Relaxed crystal structures

BiMoO4 (P2/c), relaxed in r2SCAN:
{"group": "P2/c", "cell": {"a": 5.235, "b": 5.604, "c": 5.347, "beta": 95.69}, "sites": [["Bi", "2e", 0, 0.2271, 0.25], ["Mo", "2f", 0.5, 0.6856, 0.25], ["O", "4g", 0.2508, 0.1008, 0.6146], ["O", "4g", 0.2812, 0.4292, 0.9945]]}

BiMoO4 (P-1), no spin, relaxed in r2SCAN:
{"group": "P-1", "cell": {"a": 5.407, "b": 5.623, "c": 5.268, "alpha": 90.7, "beta": 96.81, "gamma": 89.3}, "sites": [["Bi", "2i", 0.2407, 0.787, 0.0213], ["Mo", "2i", 0.2615, 0.3303, 0.494], ["O", "2i", 0.5135, 0.4297, 0.2876], ["O", "2i", -0.0407, 0.398, 0.6815], ["O", "2i", 0.1227, 0.1214, 0.2166], ["O", "2i", 0.3695, 0.1076, 0.727]]}
